Relaxed structures from a DFT study of Mn substituting for Al at the (112)[1-10] symmetric tilt grain boundary in θ-CuAl2

They can include metastable forms and reference structures, such as a clean host or a free molecule. Learned potentials proposed many of the starting structures, and made any amorphous part.

A slab (Al91Cu46Mn, net moment 3.7 μB), relaxed in r2SCAN with the first 26 atoms held:
138
Lattice="8.4873 4.8752 0 0 9.7504 0 0 0 36.73" pbc="T T F"
Al 4.653 9.861 16.33
Cu 5.326 12.283 16.344
Cu 1.134 2.365 16.442
Cu 1.128 7.278 16.404
Cu 5.34 7.372 16.353
Al 7.498 8.501 16.944
Al 7.402 13.268 17.236
Al 3.289 3.054 17.622
Al 3.202 7.982 17.62
Al 0.022 5.878 18.091
Al 8.321 5.877 18.073
Cu 2.542 5.522 18.235
Cu 2.274 10.495 18.33
Al 5.314 6.227 18.544
Cu 5.461 8.673 18.502
Al 5.428 11.358 18.605
Al 1.071 3.484 19.176
Al 1.094 8.432 19.334
Cu 7.394 7.242 19.864
Cu 7.496 12.094 19.878
Cu 3.29 2.313 19.969
Cu 3.291 7.186 19.957
Al 6.75 4.679 20.083
Al 3.899 9.619 20.14
Al 6.899 9.654 20.135
Al 3.986 4.658 20.159
Al 3.205 8.318 6.543
Al 3.199 3.482 6.976
Cu 3.198 6.044 7.174
Al 7.554 6.234 7.545
Al 7.324 11.105 7.539
Al 1.129 4.964 7.661
Al 5.257 4.97 7.694
Cu 1.133 7.437 7.792
Cu 5.269 7.444 7.807
Cu 1.137 2.54 7.92
Cu 5.263 12.295 7.932
Al 1.75 9.947 7.957
Al 4.641 9.95 7.979
Al 7.39 8.652 8.605
Al 7.491 13.521 8.596
Al 3.203 7.392 9.348
Al 3.204 2.4 9.471
Cu 1.093 3.789 10.005
Cu 5.312 3.795 10.026
Al 0.333 6.221 10.023
Al 6.064 6.238 10.047
Cu 1.068 8.615 10.01
Cu 5.325 8.626 10.042
Al 0.316 1.348 10.064
Al 6.085 11.108 10.082
Al 3.201 5.057 10.682
Al 3.194 9.832 10.71
Al 7.44 8.578 11.437
Al 7.439 13.451 11.436
Al 1.838 2.513 12.097
Cu 1.074 4.946 12.103
Cu 5.318 4.961 12.132
Al 1.841 7.389 12.088
Al 4.541 7.403 12.114
Cu 1.065 9.82 12.105
Cu 5.322 9.84 12.147
Al 4.559 12.284 12.121
Al 7.441 6.226 12.748
Al 7.44 11.099 12.753
Al 3.196 4.884 13.523
Al 3.191 9.727 13.519
Cu 1.067 1.268 14.181
Al 0.257 3.645 14.151
Al 6.099 3.705 14.211
Cu 1.058 6.145 14.175
Cu 5.325 6.172 14.213
Al 0.272 8.527 14.164
Al 6.086 8.587 14.228
Cu 5.315 11.037 14.23
Al 3.188 2.526 14.851
Al 3.192 7.405 14.862
Al 7.442 5.952 15.543
Al 7.451 10.953 15.56
Al 1.782 4.775 16.07
Al 1.817 9.68 16.085
Al 4.599 4.947 16.242
Al 1.143 1.102 20.706
Al 1.187 5.899 20.701
Al 5.373 7.288 21.39
Al 5.405 12.13 21.383
Cu 7.504 6.047 22.037
Al 2.467 3.547 22.147
Cu 3.276 6.014 22.146
Al 2.487 8.414 22.142
Al 8.303 8.429 22.096
Cu 7.552 10.927 22.094
Al 8.317 13.325 22.067
Cu 3.275 10.907 22.155
Al 5.383 4.74 22.746
Al 5.406 9.608 22.724
Al 1.135 1.223 23.528
Al 1.155 6.135 23.563
Cu 7.514 4.834 24.107
Al 6.723 12.144 24.137
Cu 3.236 4.827 24.247
Al 6.752 7.267 24.156
Cu 3.245 9.692 24.212
Cu 7.542 9.721 24.172
Al 3.979 2.399 24.268
Al 4.019 7.27 24.264
Al 1.149 3.565 24.919
Al 1.153 8.463 24.932
Al 5.358 9.805 25.442
Al 5.364 4.912 25.511
Al 8.361 6.085 26.197
Cu 7.528 8.471 26.235
Cu 7.462 13.34 26.175
Al 8.337 11.023 26.297
Cu 3.201 3.644 26.384
Al 2.54 6.148 26.392
Cu 3.289 8.536 26.368
Al 2.529 10.939 26.387
Al 5.335 7.262 26.993
Al 5.284 12.195 26.995
Mn 1.04 8.613 27.742
Al 1.052 3.709 27.838
Al 6.339 9.862 27.805
Al 6.588 4.995 27.874
Cu 7.365 7.431 28.534
Cu 7.325 12.155 28.517
Cu 3.256 2.409 28.619
Al 3.491 4.848 28.625
Cu 3.331 7.277 28.626
Al 3.385 9.69 28.697
Al 0.97 1.247 28.927
Al 1.076 6.228 28.937
Cu 5.413 3.741 29.624
Cu 5.379 8.616 29.656
Al 5.441 6.229 29.918
Al 5.311 11.119 29.932
Al 7.667 9.57 30.061
Al 7.786 14.113 30.136

A slab (Al91Cu46Mn, net moment 4.2 μB), relaxed in r2SCAN with the first 26 atoms held:
138
Lattice="8.4873 4.8752 0 0 9.7504 0 0 0 36.73" pbc="T T F"
Al 4.653 9.861 16.33
Cu 5.326 12.283 16.344
Cu 1.134 2.365 16.442
Cu 1.128 7.278 16.404
Cu 5.34 7.372 16.353
Al 7.498 8.501 16.944
Al 7.402 13.268 17.236
Al 3.289 3.054 17.622
Al 3.202 7.982 17.62
Al 0.022 5.878 18.091
Al 8.321 5.877 18.073
Cu 2.542 5.522 18.235
Cu 2.274 10.495 18.33
Al 5.314 6.227 18.544
Cu 5.461 8.673 18.502
Al 5.428 11.358 18.605
Al 1.071 3.484 19.176
Al 1.094 8.432 19.334
Cu 7.394 7.242 19.864
Cu 7.496 12.094 19.878
Cu 3.29 2.313 19.969
Cu 3.291 7.186 19.957
Al 6.75 4.679 20.083
Al 3.899 9.619 20.14
Al 6.899 9.654 20.135
Al 3.986 4.658 20.159
Al 3.208 8.312 6.542
Al 3.201 3.48 6.976
Cu 3.2 6.041 7.184
Al 7.557 6.228 7.542
Al 7.324 11.101 7.537
Al 1.127 4.961 7.655
Al 5.261 4.967 7.692
Cu 1.134 7.434 7.791
Cu 5.271 7.441 7.807
Cu 1.138 2.537 7.917
Cu 5.265 12.293 7.93
Al 1.752 9.944 7.954
Al 4.641 9.948 7.976
Al 7.392 8.646 8.603
Al 7.492 13.517 8.594
Al 3.204 7.395 9.35
Al 3.206 2.398 9.469
Cu 1.095 3.788 10.002
Cu 5.314 3.794 10.025
Al 0.334 6.22 10.02
Al 6.066 6.237 10.046
Cu 1.069 8.615 10.009
Cu 5.327 8.625 10.041
Al 0.317 1.347 10.061
Al 6.085 11.107 10.08
Al 3.203 5.055 10.678
Al 3.195 9.832 10.71
Al 7.443 8.579 11.435
Al 7.439 13.452 11.435
Al 1.839 2.514 12.095
Cu 1.077 4.947 12.099
Cu 5.318 4.961 12.13
Al 1.843 7.389 12.086
Al 4.544 7.404 12.113
Cu 1.065 9.821 12.104
Cu 5.323 9.84 12.147
Al 4.559 12.283 12.12
Al 7.441 6.228 12.745
Al 7.442 11.097 12.754
Al 3.197 4.88 13.523
Al 3.192 9.727 13.518
Al 0.258 3.646 14.148
Cu 1.066 1.268 14.18
Al 6.098 3.705 14.21
Cu 1.061 6.145 14.173
Cu 5.325 6.172 14.212
Al 0.272 8.526 14.163
Al 6.089 8.586 14.227
Cu 5.315 11.037 14.23
Al 3.188 2.525 14.852
Al 3.193 7.405 14.864
Al 7.442 5.952 15.543
Al 7.454 10.949 15.559
Al 1.781 4.774 16.069
Al 1.818 9.681 16.083
Al 4.6 4.946 16.24
Al 1.143 1.107 20.706
Al 1.177 5.892 20.701
Al 5.38 7.303 21.397
Al 5.401 12.119 21.382
Cu 7.509 6.042 22.042
Al 2.462 3.538 22.121
Cu 3.278 6.024 22.123
Al 2.491 8.419 22.138
Al 8.29 8.428 22.103
Cu 7.54 10.922 22.114
Al 8.311 13.323 22.069
Cu 3.272 10.897 22.152
Al 5.398 4.735 22.721
Al 5.4 9.608 22.796
Al 1.144 1.215 23.534
Al 1.15 6.105 23.55
Cu 7.53 4.834 24.123
Al 4.025 2.39 24.225
Cu 3.244 4.818 24.184
Al 4.013 7.264 24.239
Al 6.755 7.264 24.188
Cu 3.279 9.691 24.225
Cu 7.511 9.7 24.204
Al 6.749 12.135 24.171
Al 1.127 3.566 24.815
Al 1.178 8.447 24.886
Al 5.373 4.897 25.463
Al 5.387 9.781 25.647
Al 8.36 6.095 26.224
Cu 7.559 13.334 26.186
Cu 3.268 3.637 26.296
Al 2.47 6.081 26.312
Cu 3.266 8.501 26.349
Cu 7.452 8.495 26.323
Al 8.231 10.942 26.338
Al 2.576 10.959 26.33
Al 5.358 7.234 26.935
Al 5.362 12.174 26.914
Al 1.127 3.516 27.49
Al 6.498 4.929 27.828
Al 1.051 8.532 27.76
Cu 3.317 7.227 28.51
Cu 7.417 7.176 28.546
Cu 7.414 12.242 28.529
Cu 3.255 2.373 28.623
Al 3.442 4.786 28.59
Al 3.334 9.654 28.624
Al 7.438 9.641 28.684
Al 1.138 6.138 28.982
Al 1.057 1.17 29.079
Cu 5.369 8.547 29.302
Al 5.374 11.051 29.495
Cu 5.375 3.691 29.604
Al 5.349 6.205 29.856
Mn 1.183 3.673 29.998
Al 7.61 4.614 30.218

A slab (Al91Cu46Mn, net moment 4.2 μB), relaxed in r2SCAN with the first 26 atoms held:
138
Lattice="8.4873 4.8752 0 0 9.7504 0 0 0 36.73" pbc="T T F"
Al 4.653 9.861 16.33
Cu 5.326 12.283 16.344
Cu 1.134 2.365 16.442
Cu 1.128 7.278 16.404
Cu 5.34 7.372 16.353
Al 7.498 8.501 16.944
Al 7.402 13.268 17.236
Al 3.289 3.054 17.622
Al 3.202 7.982 17.62
Al 0.022 5.878 18.091
Al 8.321 5.877 18.073
Cu 2.542 5.522 18.235
Cu 2.274 10.495 18.33
Al 5.314 6.227 18.544
Cu 5.461 8.673 18.502
Al 5.428 11.358 18.605
Al 1.071 3.484 19.176
Al 1.094 8.432 19.334
Cu 7.394 7.242 19.864
Cu 7.496 12.094 19.878
Cu 3.29 2.313 19.969
Cu 3.291 7.186 19.957
Al 6.75 4.679 20.083
Al 3.899 9.619 20.14
Al 6.899 9.654 20.135
Al 3.986 4.658 20.159
Al 3.186 8.299 6.544
Al 3.198 3.538 7.032
Cu 3.171 6.044 7.225
Al 7.541 6.255 7.518
Al 7.282 11.113 7.527
Al 1.068 4.972 7.616
Mn 5.33 4.962 7.588
Cu 1.108 7.444 7.805
Cu 5.259 7.483 7.794
Cu 1.117 2.555 7.929
Al 4.617 9.937 7.997
Al 1.738 9.962 7.95
Cu 5.232 12.26 7.958
Al 7.379 8.664 8.627
Al 7.462 13.543 8.604
Al 3.208 7.41 9.347
Al 3.186 2.393 9.478
Cu 1.095 3.808 10.005
Cu 5.302 3.772 10.032
Al 0.319 6.228 10.012
Al 6.012 6.21 9.978
Cu 1.05 8.63 10
Al 0.289 1.371 10.072
Cu 5.327 8.627 10.055
Al 6.068 11.1 10.094
Al 3.211 5.06 10.668
Al 3.187 9.827 10.723
Al 7.439 8.582 11.446
Al 7.43 13.45 11.44
Al 1.83 2.516 12.1
Cu 1.08 4.956 12.098
Cu 5.318 4.962 12.126
Al 1.842 7.393 12.076
Al 4.547 7.395 12.107
Cu 1.06 9.821 12.106
Al 4.55 12.284 12.128
Cu 5.316 9.839 12.157
Al 7.436 6.228 12.742
Al 7.44 11.099 12.757
Al 3.199 4.888 13.523
Al 3.186 9.728 13.524
Al 0.258 3.649 14.148
Cu 1.065 1.27 14.182
Al 6.096 3.706 14.211
Cu 1.062 6.148 14.172
Cu 5.324 6.172 14.211
Al 0.269 8.529 14.161
Al 6.088 8.585 14.228
Cu 5.312 11.037 14.233
Al 3.186 2.529 14.85
Al 3.193 7.407 14.864
Al 7.442 5.953 15.541
Al 7.453 10.95 15.56
Al 1.781 4.775 16.07
Al 1.814 9.68 16.086
Al 4.597 4.948 16.242
Al 1.143 1.102 20.707
Al 1.185 5.895 20.693
Al 5.377 7.289 21.394
Al 5.403 12.125 21.386
Cu 7.509 6.038 22.043
Al 2.465 3.541 22.136
Cu 3.275 6.015 22.137
Al 2.487 8.416 22.136
Al 8.302 8.423 22.087
Cu 7.551 10.93 22.091
Al 8.312 13.327 22.069
Cu 3.271 10.902 22.158
Al 5.394 4.733 22.74
Al 5.397 9.606 22.74
Al 1.135 1.229 23.54
Al 1.154 6.108 23.551
Cu 7.523 4.835 24.133
Al 6.739 7.262 24.15
Cu 7.526 9.706 24.15
Cu 3.243 4.811 24.216
Cu 3.244 9.69 24.221
Al 6.741 12.141 24.15
Al 4.002 2.394 24.256
Al 4 7.267 24.252
Al 1.145 3.569 24.908
Al 1.146 8.45 24.906
Al 5.359 4.919 25.488
Al 5.359 9.793 25.486
Al 8.348 6.106 26.234
Cu 7.501 8.46 26.219
Al 8.345 10.981 26.243
Cu 7.502 13.34 26.21
Cu 3.228 3.638 26.36
Al 2.527 6.094 26.35
Cu 3.232 8.514 26.36
Al 2.53 10.968 26.355
Al 5.307 7.292 26.992
Al 5.308 12.173 26.991
Al 1.039 3.644 27.782
Al 6.481 5.003 27.849
Al 1.039 8.517 27.777
Al 6.467 9.877 27.85
Cu 7.355 7.357 28.541
Cu 7.355 12.229 28.537
Cu 3.257 2.388 28.595
Al 3.433 4.828 28.609
Cu 3.256 7.264 28.592
Al 3.427 9.701 28.619
Al 1.002 1.217 28.952
Al 1.005 6.095 28.955
Cu 5.363 3.726 29.607
Cu 5.36 8.602 29.612
Al 5.339 6.23 29.93
Al 5.335 11.106 29.938
Al 7.638 4.583 30.194
Al 7.632 9.475 30.194

A slab (Al91Cu46Mn, net moment 3.9 μB), relaxed in r2SCAN with the first 26 atoms held:
138
Lattice="8.4873 4.8752 0 0 9.7504 0 0 0 36.73" pbc="T T F"
Al 4.653 9.861 16.33
Cu 5.326 12.283 16.344
Cu 1.134 2.365 16.442
Cu 1.128 7.278 16.404
Cu 5.34 7.372 16.353
Al 7.498 8.501 16.944
Al 7.402 13.268 17.236
Al 3.289 3.054 17.622
Al 3.202 7.982 17.62
Al 0.022 5.878 18.091
Al 8.321 5.877 18.073
Cu 2.542 5.522 18.235
Cu 2.274 10.495 18.33
Al 5.314 6.227 18.544
Cu 5.461 8.673 18.502
Al 5.428 11.358 18.605
Al 1.071 3.484 19.176
Al 1.094 8.432 19.334
Cu 7.394 7.242 19.864
Cu 7.496 12.094 19.878
Cu 3.29 2.313 19.969
Cu 3.291 7.186 19.957
Al 6.75 4.679 20.083
Al 3.899 9.619 20.14
Al 6.899 9.654 20.135
Al 3.986 4.658 20.159
Al 3.171 8.312 6.608
Al 3.159 3.476 6.993
Cu 3.124 6.029 7.196
Al 7.505 6.245 7.537
Al 7.227 11.1 7.531
Al 1.038 4.953 7.607
Al 5.201 5.004 7.731
Cu 1.059 7.412 7.788
Cu 5.223 7.436 7.824
Cu 1.087 2.539 7.917
Al 1.663 9.931 7.923
Cu 5.242 12.374 7.948
Mn 4.499 9.999 8.06
Al 7.31 8.666 8.602
Al 7.467 13.533 8.589
Al 3.175 7.421 9.338
Al 3.193 2.412 9.476
Cu 1.075 3.798 9.981
Al 0.286 6.225 10.011
Cu 1.042 8.616 10.007
Al 0.294 1.346 10.058
Cu 5.301 3.812 10.053
Al 6.051 6.247 10.065
Cu 5.303 8.608 10.08
Al 6.029 11.103 10.069
Al 3.193 5.068 10.677
Al 3.187 9.845 10.696
Al 7.43 8.578 11.436
Al 7.426 13.453 11.437
Al 1.843 2.515 12.084
Cu 1.066 4.943 12.087
Cu 5.314 4.969 12.147
Al 1.816 7.383 12.071
Al 4.524 7.403 12.136
Cu 1.067 9.825 12.096
Al 4.561 12.294 12.144
Cu 5.31 9.843 12.16
Al 7.432 11.098 12.746
Al 7.441 6.229 12.753
Al 3.187 4.883 13.521
Al 3.187 9.738 13.519
Al 0.256 3.646 14.142
Cu 1.069 1.271 14.176
Al 6.105 3.705 14.216
Cu 1.055 6.142 14.168
Cu 5.321 6.174 14.22
Al 0.276 8.527 14.157
Al 6.087 8.588 14.231
Cu 5.315 11.037 14.238
Al 3.187 2.528 14.853
Al 3.188 7.409 14.857
Al 7.447 5.952 15.542
Al 7.453 10.948 15.559
Al 1.778 4.773 16.068
Al 1.817 9.682 16.084
Al 4.597 4.947 16.244
Al 1.143 1.103 20.707
Al 1.185 5.895 20.693
Al 5.377 7.289 21.394
Al 5.402 12.124 21.386
Cu 7.509 6.038 22.042
Al 2.465 3.541 22.136
Cu 3.275 6.015 22.136
Al 2.488 8.416 22.136
Al 8.302 8.424 22.088
Cu 7.55 10.93 22.092
Al 8.312 13.326 22.069
Cu 3.27 10.901 22.158
Al 5.394 4.733 22.739
Al 5.396 9.606 22.741
Al 1.135 1.229 23.541
Al 1.153 6.107 23.551
Cu 7.523 4.834 24.132
Al 6.739 7.261 24.15
Cu 3.243 4.81 24.216
Cu 3.244 9.689 24.222
Cu 7.525 9.705 24.15
Al 6.741 12.14 24.15
Al 4.001 2.393 24.257
Al 4 7.266 24.252
Al 1.145 3.569 24.908
Al 1.146 8.448 24.907
Al 5.359 4.919 25.485
Al 5.359 9.792 25.489
Al 8.348 6.104 26.235
Cu 7.501 8.459 26.219
Al 8.345 10.981 26.242
Cu 7.503 13.34 26.21
Cu 3.228 3.638 26.361
Al 2.526 6.093 26.351
Cu 3.232 8.513 26.36
Al 2.531 10.967 26.355
Al 5.307 7.293 26.992
Al 5.308 12.17 26.99
Al 1.039 3.642 27.782
Al 6.474 5.002 27.846
Al 1.04 8.517 27.778
Al 6.472 9.877 27.852
Cu 7.355 7.352 28.541
Cu 7.355 12.231 28.535
Cu 3.259 2.387 28.595
Al 3.431 4.827 28.611
Cu 3.256 7.263 28.593
Al 3.43 9.701 28.618
Al 1.006 1.217 28.953
Al 1.002 6.093 28.955
Cu 5.362 3.725 29.607
Cu 5.361 8.6 29.612
Al 5.338 6.229 29.932
Al 5.338 11.105 29.938
Al 7.638 4.586 30.187
Al 7.635 9.464 30.197

A slab (Al91Cu46Mn, net moment 3.8 μB), relaxed in r2SCAN with the first 26 atoms held:
138
Lattice="8.4873 4.8752 0 0 9.7504 0 0 0 36.73" pbc="T T F"
Al 4.653 9.861 16.33
Cu 5.326 12.283 16.344
Cu 1.134 2.365 16.442
Cu 1.128 7.278 16.404
Cu 5.34 7.372 16.353
Al 7.498 8.501 16.944
Al 7.402 13.268 17.236
Al 3.289 3.054 17.622
Al 3.202 7.982 17.62
Al 0.022 5.878 18.091
Al 8.321 5.877 18.073
Cu 2.542 5.522 18.235
Cu 2.274 10.495 18.33
Al 5.314 6.227 18.544
Cu 5.461 8.673 18.502
Al 5.428 11.358 18.605
Al 1.071 3.484 19.176
Al 1.094 8.432 19.334
Cu 7.394 7.242 19.864
Cu 7.496 12.094 19.878
Cu 3.29 2.313 19.969
Cu 3.291 7.186 19.957
Al 6.75 4.679 20.083
Al 3.899 9.619 20.14
Al 6.899 9.654 20.135
Al 3.986 4.658 20.159
Al 3.191 8.289 6.665
Al 3.186 3.451 6.98
Cu 3.184 5.996 7.12
Al 7.541 6.21 7.541
Al 7.308 11.08 7.536
Al 1.124 4.946 7.658
Al 5.23 4.954 7.705
Cu 1.112 7.406 7.795
Cu 5.263 7.414 7.816
Cu 1.123 2.52 7.933
Cu 5.25 12.274 7.947
Al 1.702 9.924 7.971
Al 4.654 9.927 8.009
Al 7.388 8.627 8.603
Al 7.471 13.498 8.591
Al 3.192 2.35 9.468
Mn 3.191 7.234 9.505
Cu 1.087 3.769 10.008
Cu 5.305 3.77 10.033
Al 0.346 6.205 10.014
Al 6.037 6.221 10.041
Cu 1.029 8.604 10.011
Cu 5.348 8.613 10.048
Al 0.285 1.336 10.077
Al 6.1 11.094 10.096
Al 3.189 9.768 10.69
Al 3.196 4.89 10.81
Al 7.439 8.572 11.44
Al 7.429 13.448 11.435
Al 1.832 2.495 12.103
Cu 1.058 4.919 12.124
Al 1.839 7.38 12.079
Al 4.532 7.396 12.105
Cu 1.061 9.816 12.105
Al 4.556 12.266 12.132
Cu 5.329 4.936 12.153
Cu 5.319 9.835 12.15
Al 7.436 6.218 12.75
Al 7.439 11.092 12.753
Al 3.188 9.748 13.52
Al 3.196 4.854 13.569
Cu 1.059 1.26 14.188
Al 0.249 3.631 14.165
Al 6.104 3.696 14.224
Cu 1.065 6.148 14.168
Cu 5.313 6.175 14.205
Al 0.275 8.528 14.163
Al 6.082 8.585 14.227
Cu 5.319 11.032 14.236
Al 3.192 7.416 14.85
Al 3.186 2.511 14.866
Al 7.434 5.955 15.544
Al 7.456 10.953 15.557
Al 1.772 4.774 16.076
Al 1.818 9.679 16.088
Al 4.594 4.95 16.242
Al 1.143 1.107 20.707
Al 1.186 5.896 20.694
Al 5.377 7.29 21.396
Al 5.403 12.125 21.385
Cu 7.509 6.039 22.042
Al 2.464 3.542 22.135
Cu 3.276 6.016 22.136
Al 2.488 8.416 22.136
Al 8.301 8.424 22.088
Cu 7.551 10.931 22.09
Al 8.312 13.327 22.069
Cu 3.271 10.902 22.158
Al 5.395 4.734 22.74
Al 5.397 9.608 22.739
Al 1.135 1.232 23.541
Al 1.154 6.109 23.551
Cu 7.525 4.835 24.132
Cu 7.526 9.707 24.15
Cu 3.244 4.812 24.215
Al 6.741 7.263 24.151
Cu 3.244 9.69 24.22
Al 6.742 12.142 24.15
Al 4.002 2.394 24.256
Al 4.003 7.268 24.251
Al 1.145 3.57 24.907
Al 1.147 8.45 24.908
Al 5.36 4.92 25.486
Al 5.359 9.794 25.486
Al 8.348 6.106 26.235
Cu 7.502 8.462 26.219
Al 8.346 10.982 26.243
Cu 7.504 13.341 26.211
Al 2.528 6.095 26.35
Cu 3.228 3.639 26.359
Cu 3.233 8.515 26.36
Al 2.531 10.969 26.355
Al 5.309 7.293 26.99
Al 5.308 12.174 26.99
Al 1.041 3.645 27.781
Al 6.478 5.004 27.848
Al 1.041 8.519 27.778
Al 6.468 9.879 27.849
Cu 7.357 7.357 28.541
Cu 7.357 12.229 28.537
Cu 3.259 2.389 28.595
Al 3.437 4.829 28.607
Cu 3.259 7.265 28.592
Al 3.431 9.703 28.617
Al 1.005 1.22 28.952
Al 1.008 6.096 28.953
Cu 5.365 3.727 29.607
Cu 5.363 8.603 29.613
Al 5.341 6.231 29.931
Al 5.337 11.107 29.937
Al 7.641 4.584 30.189
Al 7.636 9.476 30.193
